Relaxed structures: Im-3m Li(110) on Fd-3m LaPt2(111)

16 cells of Li(110) on 5 of LaPt2(111), with [1-10] along [1-21]; the film is strained by −0.8% and −2.8% in the plane and +0.8% along its normal. The learned potential PET-MAD placed the film on the substrate, for up to three pairs of terminations. DFT then relaxed up to 6 Å on each side of the interface, with the rest of the substrate held and the rest of the film rigid, and the same atoms of each slab alone.

The interface (La30Li80Pt60), relaxed in r2SCAN+rVV10:
170
Lattice="0 9.554 0 -13.7899 -4.777 0 0 0 38.4" pbc="T T F"
La -8.279 -1.581 7.012
La -11.037 3.196 7.012
La -5.521 3.196 7.012
La -0.005 3.196 7.012
La -2.763 7.973 7.012
Pt -12.412 -3.989 8.518
Pt -11.027 -1.576 8.523
Pt -5.511 -1.576 8.523
Pt -12.39 0.794 8.526
Pt -9.654 0.788 8.518
Pt -6.874 0.794 8.526
Pt -4.138 0.788 8.518
Pt -1.358 0.794 8.526
Pt -13.785 3.201 8.523
Pt -8.269 3.201 8.523
Pt -2.753 3.201 8.523
Pt -9.632 5.571 8.526
Pt -6.896 5.565 8.518
Pt -4.116 5.571 8.526
Pt -1.38 5.565 8.518
La -8.273 -1.588 10.288
La -11.031 3.188 10.288
La -5.515 3.189 10.288
La 0.001 3.189 10.288
La -2.757 7.965 10.288
Pt -11.032 -3.186 10.783
Pt -8.274 1.591 10.783
Pt -2.758 1.591 10.783
Pt -5.516 6.368 10.783
Pt 0 6.368 10.783
La -11.034 0.003 11.344
La -5.519 0.003 11.344
La -0.003 0.003 11.344
La -8.277 4.78 11.344
La -2.761 4.78 11.344
Pt -12.411 -2.388 13.03
Pt -9.653 -2.389 13.03
Pt -6.895 -2.388 13.03
Pt -8.274 0 13.03
Pt -2.758 0 13.03
Pt -12.411 2.389 13.03
Pt -9.653 2.388 13.03
Pt -6.895 2.388 13.03
Pt -4.137 2.388 13.03
Pt -1.379 2.389 13.03
Pt -11.032 4.777 13.03
Pt -5.516 4.777 13.03
Pt 0 4.777 13.03
Pt -4.137 7.165 13.03
Pt -1.379 7.165 13.03
La -11.029 -0.004 14.73
La -5.527 0.018 14.728
La -13.78 4.775 14.729
La -8.286 4.769 14.733
La -2.745 4.773 14.71
Pt -2.802 7.975 15.232
Pt -13.786 -1.608 15.284
Pt -8.244 -1.603 15.256
Pt -11.023 3.177 15.292
Pt -5.514 3.205 15.252
La -5.52 6.372 15.824
La -11.03 -3.193 15.914
La -13.773 1.58 15.896
La -8.28 1.593 15.896
La -2.753 1.597 15.864
Pt -9.656 -0.807 17.427
Pt -2.73 6.35 17.391
Pt -1.383 8.746 17.383
Pt -12.405 -0.858 17.531
Pt -6.908 -0.763 17.528
Pt -4.141 -0.783 17.498
Pt -5.507 1.613 17.454
Pt -12.423 3.92 17.54
Pt -6.904 3.979 17.472
Pt -4.126 3.986 17.474
Pt -1.373 3.958 17.541
Pt -8.295 6.359 17.485
Pt -13.787 -3.225 17.557
Pt -11.034 1.557 17.556
Pt -9.673 3.978 17.579
La -5.543 6.477 19.209
La -2.582 1.61 19.296
La -8.429 1.714 19.337
La -11.255 -3.418 19.366
La -13.623 1.315 19.353
Li -8.434 -1.618 19.545
Li -2.621 7.851 19.475
Li -5.487 3.257 19.584
Pt -5.454 0.21 19.748
Pt -2.904 4.976 19.724
Pt -10.898 -0.318 19.791
Pt -8.086 4.85 19.802
Pt -0.207 9.188 19.781
Li -12.58 -1.151 21.622
Li -4.27 -0.906 21.689
Li -12.536 3.641 21.721
Li -6.931 -0.11 21.795
Li -10.773 1.161 21.843
Li -4.696 1.784 21.797
Li -1.784 4.08 21.815
Li -9.621 4.26 21.752
Li -1.495 7.617 21.846
Li -9.81 -1.493 21.893
Li -0.536 0.975 21.902
Li -4.112 5.39 21.944
Li -7.512 6.317 21.874
Li -6.965 3.605 22.015
Li -12.017 -3.515 23.808
Li -13.127 0.999 23.792
Li -8.657 1.706 23.944
Li -2.638 0.788 24.008
Li -0.562 3.055 24.316
Li -11.127 3.151 24.323
Li -3.798 3.443 24.251
Li -5.982 5.399 24.34
Li -9.139 5.583 24.335
Li -2.235 5.976 24.328
Li -4.376 7.906 24.342
Li -7.574 -1.365 24.359
Li -10.78 -0.77 24.421
Li -5.764 1.177 24.401
Li -0.407 8.573 24.404
Li -10.938 -3.732 26.734
Li -12.662 -1.343 26.734
Li -9.215 -1.343 26.734
Li -5.767 -1.343 26.734
Li -10.938 1.046 26.734
Li -7.491 1.046 26.734
Li -4.043 1.046 26.734
Li -0.596 1.045 26.734
Li -12.662 3.434 26.734
Li -9.215 3.434 26.734
Li -5.767 3.434 26.734
Li -2.32 3.434 26.734
Li -7.491 5.823 26.734
Li -4.043 5.822 26.734
Li -0.596 5.822 26.734
Li -2.32 8.211 26.734
Li -12.662 -3.743 29.161
Li -10.938 -1.355 29.161
Li -7.49 -1.355 29.161
Li -4.043 -1.355 29.161
Li -12.662 1.034 29.161
Li -9.214 1.034 29.161
Li -5.767 1.034 29.161
Li -2.319 1.034 29.161
Li -10.938 3.422 29.161
Li -7.49 3.422 29.161
Li -4.043 3.422 29.161
Li -0.596 3.422 29.161
Li -9.214 5.811 29.161
Li -5.767 5.811 29.161
Li -2.319 5.811 29.161
Li -0.596 8.199 29.161
Li -10.941 -3.729 31.533
Li -12.664 -1.34 31.533
Li -9.217 -1.34 31.533
Li -5.769 -1.34 31.533
Li -10.941 1.048 31.533
Li -7.493 1.048 31.533
Li -4.045 1.048 31.533
Li -0.598 1.048 31.533
Li -12.664 3.437 31.533
Li -9.217 3.437 31.533
Li -5.769 3.437 31.533
Li -2.322 3.437 31.533
Li -7.493 5.825 31.533
Li -4.045 5.825 31.533
Li -0.598 5.825 31.533
Li -2.322 8.214 31.533

The strained slab of Im-3m Li(110) alone (Li80), relaxed in r2SCAN+rVV10:
80
Lattice="0 9.554 0 -13.7899 -4.777 0 0 0 23.04" pbc="T T F"
Li -10.921 -3.724 6.724
Li -12.645 -1.336 6.724
Li -9.197 -1.336 6.724
Li -5.75 -1.336 6.724
Li -10.921 1.053 6.724
Li -7.474 1.053 6.724
Li -4.026 1.053 6.724
Li -0.579 1.052 6.724
Li -12.645 3.441 6.724
Li -9.197 3.441 6.724
Li -5.75 3.441 6.724
Li -2.302 3.441 6.724
Li -7.474 5.829 6.724
Li -4.026 5.83 6.724
Li -0.579 5.83 6.724
Li -2.302 8.218 6.724
Li -12.642 -3.736 9.095
Li -10.918 -1.348 9.095
Li -7.471 -1.348 9.095
Li -4.023 -1.348 9.095
Li -12.642 1.041 9.095
Li -9.195 1.041 9.095
Li -5.747 1.041 9.095
Li -2.3 1.041 9.095
Li -10.918 3.429 9.095
Li -7.471 3.429 9.095
Li -4.023 3.429 9.095
Li -0.576 3.429 9.095
Li -9.195 5.818 9.095
Li -5.747 5.818 9.095
Li -2.3 5.818 9.095
Li -0.576 8.206 9.095
Li -10.919 -3.728 11.517
Li -12.642 -1.34 11.517
Li -9.195 -1.34 11.517
Li -5.747 -1.34 11.517
Li -10.919 1.049 11.517
Li -7.471 1.049 11.517
Li -4.024 1.048 11.517
Li -0.576 1.048 11.517
Li -12.642 3.437 11.517
Li -9.195 3.437 11.517
Li -5.747 3.437 11.517
Li -2.3 3.437 11.517
Li -7.471 5.826 11.517
Li -4.024 5.825 11.517
Li -0.576 5.825 11.517
Li -2.3 8.214 11.517
Li -12.642 -3.74 13.944
Li -10.918 -1.352 13.944
Li -7.471 -1.352 13.944
Li -4.023 -1.352 13.944
Li -12.642 1.037 13.944
Li -9.194 1.037 13.944
Li -5.747 1.037 13.944
Li -2.3 1.037 13.944
Li -10.918 3.425 13.944
Li -7.471 3.425 13.944
Li -4.023 3.425 13.944
Li -0.576 3.425 13.944
Li -9.194 5.814 13.944
Li -5.747 5.814 13.944
Li -2.3 5.814 13.944
Li -0.576 8.202 13.944
Li -10.921 -3.726 16.316
Li -12.644 -1.337 16.316
Li -9.197 -1.337 16.316
Li -5.75 -1.337 16.316
Li -10.921 1.051 16.316
Li -7.473 1.051 16.316
Li -4.026 1.051 16.316
Li -0.578 1.051 16.316
Li -12.644 3.44 16.316
Li -9.197 3.44 16.316
Li -5.75 3.44 16.316
Li -2.302 3.44 16.316
Li -7.473 5.828 16.316
Li -4.026 5.828 16.316
Li -0.578 5.828 16.316
Li -2.302 8.217 16.316

The interface (La30Li80Pt60), relaxed in r2SCAN+rVV10:
170
Lattice="0 9.554 0 -13.7899 -4.777 0 0 0 38.4" pbc="T T F"
Pt -12.434 -3.99 7.484
Pt -11.033 -1.558 7.488
Pt -5.517 -1.558 7.488
Pt -12.386 0.788 7.482
Pt -9.676 0.787 7.484
Pt -6.87 0.788 7.482
Pt -4.16 0.787 7.484
Pt -1.354 0.788 7.482
Pt -8.275 3.219 7.488
Pt -2.759 3.219 7.488
Pt -9.628 5.565 7.482
Pt -6.918 5.564 7.484
Pt -4.112 5.565 7.482
Pt -1.402 5.563 7.484
Pt -0.001 7.996 7.488
La -8.277 -1.589 8.531
La -11.034 3.188 8.531
La -5.519 3.188 8.531
La -0.003 3.188 8.531
La -2.761 7.965 8.531
Pt -11.033 -3.187 9.664
Pt -8.275 1.59 9.664
Pt -2.759 1.59 9.664
Pt -5.517 6.367 9.664
Pt -0.001 6.367 9.664
La -11.036 0.001 10.146
La -5.52 0.001 10.146
La -0.004 0.001 10.146
La -8.278 4.778 10.146
La -2.762 4.778 10.146
Pt -12.411 -2.388 11.858
Pt -9.653 -2.389 11.858
Pt -6.895 -2.388 11.858
Pt -8.274 0 11.858
Pt -2.758 0 11.858
Pt -12.411 2.389 11.858
Pt -9.653 2.388 11.858
Pt -6.895 2.388 11.858
Pt -4.137 2.388 11.858
Pt -1.379 2.389 11.858
Pt -11.032 4.777 11.858
Pt -5.516 4.777 11.858
Pt 0 4.777 11.858
Pt -4.137 7.165 11.858
Pt -1.379 7.165 11.858
La -11.032 0 13.547
La -5.516 0 13.547
La 0 0 13.547
La -8.274 4.777 13.547
La -2.758 4.777 13.547
Pt -8.281 -1.602 14.071
Pt -11.042 3.188 14.09
Pt -5.51 3.174 14.071
Pt 0 3.208 14.105
Pt -2.75 7.966 14.089
La -11.046 -3.183 14.601
La -8.284 1.591 14.581
La -2.746 1.595 14.6
La -5.51 6.368 14.581
La -0.002 6.369 14.616
Pt -9.664 -0.795 16.326
Pt -6.892 -0.802 16.302
Pt -4.139 -0.789 16.339
Pt -5.507 1.583 16.333
Pt -9.647 3.984 16.34
Pt -6.895 3.978 16.302
Pt -4.123 3.981 16.324
Pt -8.287 6.359 16.333
Pt -12.408 -0.777 16.407
Pt -11.034 1.595 16.359
Pt 0 1.599 16.356
Pt -12.414 3.989 16.377
Pt -1.38 4.001 16.407
Pt -2.757 6.373 16.359
Pt -1.373 8.765 16.373
La -11.065 -3.186 17.911
La -8.232 1.57 17.88
La -2.72 1.59 17.909
La -5.547 6.349 17.879
La -0.001 6.433 17.94
Pt -10.928 0.032 18.738
Pt -5.557 -0.049 18.672
Pt -8.232 4.723 18.671
Pt -2.86 4.813 18.738
Pt -0.004 0.037 18.75
La -8.287 -1.619 18.936
La -5.491 3.165 18.934
La -13.788 -1.532 19.028
La -10.938 3.196 19.009
La -2.85 7.984 19.013
Li -12.357 -4.009 21.117
Li -10.85 -1.489 21.125
Li -12.081 0.83 21.123
Li -9.171 0.768 21.094
Li -1.421 0.764 21.115
Li -4.911 0.895 21.082
Li -2.932 3.281 21.125
Li -7.643 3.474 21.146
Li -4.586 5.543 21.095
Li -1.704 5.613 21.127
Li -8.923 5.668 21.074
Li -6.139 -1.326 21.15
Li -13.786 3.271 21.167
Li -10.362 3.331 22.145
Li -13.787 -1.48 22.209
Li -3.416 8.128 22.152
Li -7.122 1.222 23.395
Li -6.686 5.993 23.386
Li -8.614 -1.368 23.525
Li -5.175 3.412 23.526
Li -10.524 -3.615 23.656
Li -3.276 1.167 23.662
Li 0 5.903 23.667
Li -10.271 1.181 23.923
Li -0.012 1.187 23.938
Li -3.541 5.968 23.919
Li -11.889 -1.129 24.029
Li -12.248 3.532 23.977
Li -1.917 3.672 24.02
Li -1.543 8.292 23.985
Li -5.321 -1.002 24.068
Li -8.491 3.769 24.074
Li -12.072 -3.512 26.331
Li -10.348 -1.123 26.331
Li -6.901 -1.123 26.331
Li -3.453 -1.123 26.331
Li -12.072 1.265 26.331
Li -8.624 1.265 26.331
Li -5.177 1.265 26.331
Li -1.729 1.265 26.331
Li -10.348 3.654 26.331
Li -6.901 3.654 26.331
Li -3.453 3.654 26.331
Li -0.006 3.654 26.331
Li -8.624 6.042 26.331
Li -5.177 6.042 26.331
Li -1.729 6.042 26.331
Li -0.006 8.431 26.331
Li -10.348 -3.523 28.758
Li -12.071 -1.135 28.758
Li -8.624 -1.135 28.758
Li -5.176 -1.135 28.758
Li -10.348 1.254 28.758
Li -6.9 1.254 28.758
Li -3.453 1.254 28.758
Li -0.005 1.253 28.758
Li -12.071 3.642 28.758
Li -8.624 3.642 28.758
Li -5.176 3.642 28.758
Li -1.729 3.642 28.758
Li -6.9 6.03 28.758
Li -3.453 6.03 28.758
Li -0.005 6.03 28.758
Li -1.729 8.419 28.758
Li -12.074 -3.509 31.13
Li -10.35 -1.121 31.13
Li -6.903 -1.121 31.13
Li -3.455 -1.121 31.13
Li -12.074 1.268 31.13
Li -8.626 1.268 31.13
Li -5.179 1.268 31.13
Li -1.731 1.268 31.13
Li -10.35 3.656 31.13
Li -6.903 3.656 31.13
Li -3.455 3.656 31.13
Li -0.008 3.656 31.13
Li -8.626 6.045 31.13
Li -5.179 6.045 31.13
Li -1.731 6.045 31.13
Li -0.008 8.433 31.13
